Relaxed structures from a DFT study of Zn substituting for Ru at the Σ3 (112)[1-10] symmetric tilt grain boundary in CsCl-type RuAl

They can include metastable forms and reference structures, such as a clean host or a free molecule. Learned potentials proposed many of the starting structures, and made any amorphous part.

A slab (Al88Ru87Zn, net moment 5.5 μB), relaxed in r2SCAN with the first 24 atoms held:
176
Lattice="8.4373 5.1668 0 -8.4373 5.1668 0 0 0 38.54" pbc="T T F"
Al -1.054 2.571 17.3
Al 3.165 2.571 17.3
Al -1.054 7.738 17.3
Al 3.165 7.738 17.3
Ru -5.272 5.135 17.399
Ru -1.054 5.135 17.399
Ru 3.165 5.136 17.399
Ru 7.383 5.135 17.399
Al 1.055 0.956 18.665
Ru -3.163 3.521 18.657
Ru 1.055 3.522 18.657
Ru 5.274 3.521 18.657
Al -3.163 6.123 18.665
Al 1.055 6.123 18.665
Al 5.274 6.123 18.665
Ru 1.055 8.688 18.657
Ru -5.272 5.139 19.915
Ru -1.054 5.139 19.915
Ru 3.165 5.139 19.915
Ru 7.383 5.139 19.915
Al -1.054 2.576 20.02
Al 3.165 2.576 20.02
Al -1.054 7.743 20.02
Al 3.165 7.743 20.02
Al 1.009 2.394 6.475
Ru -3.161 5.277 6.452
Al 1.098 7.56 6.475
Al -3.164 2.797 6.585
Ru -7.404 5.02 6.578
Ru 1.081 5.019 6.577
Al -3.164 7.823 6.594
Ru -5.322 3.516 7.537
Ru -1.008 3.515 7.538
Ru 3.086 3.496 7.544
Ru -0.977 8.664 7.545
Al -1.078 0.933 7.662
Al -5.228 6.078 7.66
Al -1.095 6.078 7.66
Al 3.19 6.101 7.664
Al 5.274 4.336 8.793
Al -3.163 4.365 8.841
Ru 5.274 6.922 8.823
Ru 1.06 1.683 8.863
Ru 1.053 6.849 8.863
Ru -3.162 6.942 8.902
Al 1.042 4.27 8.954
Al 1.067 9.437 8.955
Al -1.041 2.605 10.024
Al 3.152 2.611 10.036
Ru 3.186 5.179 10.041
Ru 7.361 5.18 10.042
Al -1.039 7.778 10.036
Al 3.153 7.771 10.025
Ru -5.266 5.181 10.079
Ru -1.061 5.181 10.08
Al 1.042 0.841 11.295
Ru -3.164 3.447 11.269
Ru 1.052 3.42 11.307
Ru 5.274 3.453 11.259
Al -3.163 6.031 11.307
Al 1.069 6.008 11.295
Al 5.273 6.029 11.286
Ru 1.057 8.587 11.306
Ru -1.06 1.731 12.48
Al -5.269 4.312 12.501
Al -1.059 4.313 12.501
Al 3.169 4.319 12.483
Ru -5.279 6.896 12.482
Ru -1.048 6.897 12.483
Ru 3.17 6.899 12.481
Al -1.06 9.486 12.484
Al -3.164 2.574 13.726
Al 1.05 2.562 13.744
Ru -7.386 5.154 13.729
Ru -3.165 5.161 13.728
Ru 1.057 5.154 13.729
Ru 5.273 5.16 13.726
Al -3.163 7.739 13.719
Al 1.059 7.729 13.744
Al -1.056 0.874 14.909
Ru -5.274 3.448 14.926
Ru -1.054 3.449 14.926
Ru 3.166 3.449 14.917
Al -5.276 6.039 14.91
Al -1.055 6.04 14.909
Al 3.162 6.04 14.909
Ru -1.056 8.617 14.917
Al -3.165 4.267 16.14
Al 1.057 4.267 16.141
Al 5.273 4.265 16.14
Al 1.052 9.434 16.141
Ru 1.054 1.68 16.207
Ru -3.165 6.844 16.199
Ru 1.053 6.847 16.207
Ru 5.272 6.846 16.203
Ru 1.054 1.69 21.119
Ru -3.164 6.856 21.119
Ru 1.054 6.857 21.119
Ru 5.272 6.856 21.118
Al -3.164 4.276 21.175
Al 1.055 4.278 21.177
Al 5.273 4.277 21.177
Al 1.054 9.444 21.177
Al -1.056 0.878 22.4
Ru -5.273 3.457 22.394
Ru -1.054 3.457 22.394
Ru 3.164 3.458 22.396
Al -5.276 6.045 22.401
Al -1.055 6.044 22.401
Al 3.163 6.044 22.4
Ru -1.054 8.625 22.396
Al -3.163 2.583 23.59
Al 1.054 2.585 23.592
Ru -7.384 5.173 23.596
Ru -3.164 5.171 23.591
Ru 1.056 5.173 23.596
Ru 5.273 5.172 23.595
Al -3.164 7.749 23.591
Al 1.056 7.752 23.593
Ru -1.055 1.735 24.826
Al -5.274 4.318 24.819
Al -1.054 4.318 24.818
Al 3.164 4.32 24.827
Ru -5.275 6.904 24.825
Ru -1.051 6.904 24.825
Ru 3.166 6.902 24.825
Al -1.054 9.487 24.828
Al 1.052 0.864 26.036
Ru -3.163 3.442 26.046
Ru 5.275 3.441 26.046
Al -3.163 6.026 26.019
Al 1.061 6.031 26.036
Al 5.275 6.025 26.033
Ru 1.057 8.613 26.05
Ru 1.054 3.446 26.05
Ru -5.271 5.17 27.243
Ru -1.054 5.17 27.242
Al -1.054 2.589 27.253
Al 3.159 2.594 27.256
Ru 3.163 5.168 27.264
Ru 7.387 5.168 27.265
Al -1.047 7.76 27.256
Al 3.166 7.756 27.252
Ru -3.163 6.905 28.448
Ru 1.049 1.744 28.475
Al -3.162 4.336 28.499
Al 1.049 4.341 28.514
Al 5.275 4.319 28.492
Ru 1.062 6.911 28.475
Ru 5.274 6.902 28.465
Al 1.065 9.507 28.514
Al -5.266 6.025 29.617
Al -1.059 6.026 29.616
Al -1.05 0.868 29.672
Ru 3.146 3.447 29.694
Ru -5.254 3.465 29.671
Ru -1.071 3.466 29.671
Al 3.161 6.034 29.671
Ru -1.035 8.616 29.692
Al -3.161 2.645 30.886
Al 1.012 2.687 30.901
Ru 5.273 5.199 30.929
Al -3.162 7.828 30.852
Al 1.1 7.853 30.9
Ru -7.344 5.284 31.016
Ru -3.164 5.295 31.006
Ru 1.014 5.285 31.015
Al -5.253 4.211 32.043
Al -1.076 4.208 32.045
Al 3.136 4.264 32.047
Ru -5.282 6.819 31.985
Ru -1.045 6.817 31.985
Al -1.029 9.428 32.046
Ru -1.068 1.669 32.069
Ru 3.182 6.837 32.068
Zn 5.274 6.135 33.292

A slab (Al88Ru87Zn, net moment 8.2 μB), relaxed in r2SCAN with the first 24 atoms held:
176
Lattice="8.4373 5.1668 0 -8.4373 5.1668 0 0 0 38.54" pbc="T T F"
Al -1.054 2.571 17.3
Al 3.165 2.571 17.3
Al -1.054 7.738 17.3
Al 3.165 7.738 17.3
Ru -5.272 5.135 17.399
Ru -1.054 5.135 17.399
Ru 3.165 5.136 17.399
Ru 7.383 5.135 17.399
Al 1.055 0.956 18.665
Ru -3.163 3.521 18.657
Ru 1.055 3.522 18.657
Ru 5.274 3.521 18.657
Al -3.163 6.123 18.665
Al 1.055 6.123 18.665
Al 5.274 6.123 18.665
Ru 1.055 8.688 18.657
Ru -5.272 5.139 19.915
Ru -1.054 5.139 19.915
Ru 3.165 5.139 19.915
Ru 7.383 5.139 19.915
Al -1.054 2.576 20.02
Al 3.165 2.576 20.02
Al -1.054 7.743 20.02
Al 3.165 7.743 20.02
Al -3.165 2.478 6.499
Al 1.054 2.478 6.5
Ru -7.38 5.083 6.529
Ru -3.161 5.083 6.529
Ru 1.057 5.083 6.529
Ru 5.276 5.083 6.529
Al -3.165 7.644 6.5
Al 1.054 7.645 6.5
Ru -5.274 3.549 7.522
Ru -1.055 3.549 7.522
Ru 3.164 3.549 7.522
Ru -1.055 8.716 7.522
Al -1.052 0.949 7.649
Al -5.271 6.116 7.648
Al -1.052 6.116 7.648
Al 3.166 6.116 7.649
Ru 1.057 1.723 8.864
Al -3.163 4.295 8.901
Al 1.055 4.295 8.901
Al 5.274 4.295 8.901
Ru -3.162 6.889 8.865
Ru 1.056 6.889 8.864
Ru 5.275 6.889 8.864
Al 1.056 9.462 8.901
Al -1.053 2.616 10.022
Al 3.166 2.616 10.023
Al -1.053 7.783 10.023
Al 3.166 7.783 10.022
Ru -5.272 5.186 10.065
Ru -1.054 5.186 10.065
Ru 3.165 5.186 10.065
Ru 7.383 5.186 10.065
Al 1.056 0.853 11.297
Ru -3.163 3.433 11.286
Ru 1.055 3.433 11.286
Ru 5.274 3.433 11.286
Al -3.163 6.02 11.297
Al 1.056 6.02 11.297
Al 5.275 6.02 11.297
Ru 1.055 8.6 11.286
Ru -1.054 1.73 12.478
Al -5.273 4.316 12.493
Al -1.054 4.316 12.493
Al 3.164 4.316 12.493
Ru -5.272 6.897 12.478
Ru -1.054 6.897 12.478
Ru 3.165 6.897 12.478
Al -1.054 9.482 12.493
Al -3.163 2.567 13.734
Al 1.056 2.567 13.735
Ru -7.383 5.158 13.729
Ru -3.164 5.158 13.729
Ru 1.054 5.157 13.729
Ru 5.273 5.158 13.729
Al -3.163 7.734 13.734
Al 1.056 7.734 13.734
Al -1.056 0.875 14.909
Ru -5.273 3.451 14.921
Ru -1.054 3.451 14.921
Ru 3.165 3.451 14.922
Al -5.275 6.042 14.909
Al -1.056 6.042 14.909
Al 3.162 6.042 14.908
Ru -1.054 8.617 14.922
Al -3.164 4.267 16.142
Al 1.054 4.267 16.141
Al 5.273 4.267 16.141
Al 1.055 9.434 16.141
Ru 1.054 1.681 16.205
Ru -3.165 6.848 16.205
Ru 1.053 6.848 16.205
Ru 5.272 6.847 16.205
Ru 1.052 1.69 21.119
Ru -3.165 6.854 21.117
Ru 1.054 6.856 21.119
Ru 5.272 6.851 21.119
Al -3.165 4.273 21.177
Al 1.053 4.277 21.177
Al 5.273 4.274 21.178
Al 1.055 9.444 21.177
Al -1.057 0.877 22.404
Ru -5.276 3.457 22.397
Ru -1.053 3.456 22.398
Ru 3.162 3.456 22.394
Al -5.276 6.043 22.399
Al -1.056 6.043 22.4
Al 3.163 6.044 22.404
Ru -1.053 8.623 22.393
Al -3.165 2.575 23.579
Al 1.056 2.583 23.593
Ru -7.383 5.171 23.595
Ru -3.165 5.167 23.592
Ru 1.053 5.171 23.594
Ru 5.272 5.166 23.598
Al -3.164 7.748 23.588
Al 1.053 7.75 23.593
Ru -1.052 1.738 24.829
Al -5.275 4.325 24.83
Al -1.053 4.326 24.831
Al 3.162 4.318 24.822
Ru -5.271 6.903 24.82
Ru -1.056 6.904 24.821
Ru 3.161 6.905 24.828
Al -1.054 9.485 24.822
Al 1.062 0.864 26.034
Ru -3.164 3.433 26.023
Ru 5.274 3.443 26.038
Al -3.163 6.017 26.025
Al 1.048 6.031 26.033
Al 5.274 6.022 26.03
Ru 1.06 8.614 26.049
Ru 1.051 3.446 26.05
Al 3.151 2.587 27.242
Ru 3.16 5.175 27.244
Ru 7.387 5.175 27.245
Al -1.04 7.753 27.243
Al -1.065 2.607 27.267
Ru -5.275 5.173 27.273
Ru -1.052 5.173 27.273
Al 3.176 7.775 27.267
Al -3.163 4.304 28.426
Ru 1.026 1.751 28.469
Al 1.052 4.339 28.52
Al 5.274 4.343 28.494
Ru -3.164 6.904 28.461
Ru 1.085 6.918 28.469
Ru 5.274 6.909 28.466
Al 1.059 9.505 28.52
Al -1.083 0.863 29.626
Al 3.194 6.028 29.626
Al -5.33 6.059 29.622
Al -0.996 6.059 29.622
Ru 3.186 3.451 29.653
Ru -1.075 8.618 29.653
Ru -5.237 3.485 29.751
Ru -1.09 3.484 29.75
Al -3.162 2.521 30.907
Al 1.122 2.667 30.896
Al -3.163 7.826 30.877
Al 0.989 7.833 30.897
Ru 5.274 5.216 31.02
Ru -7.449 5.281 31.019
Ru 1.12 5.28 31.019
Zn -3.163 5.225 31.157
Ru -0.993 1.593 32.01
Ru -5.189 6.719 31.986
Ru -1.136 6.72 31.987
Ru 3.105 6.762 32.008
Al 3.193 4.123 32.051
Al -1.084 9.289 32.053
Al -5.477 4.151 32.156
Al -0.852 4.151 32.154
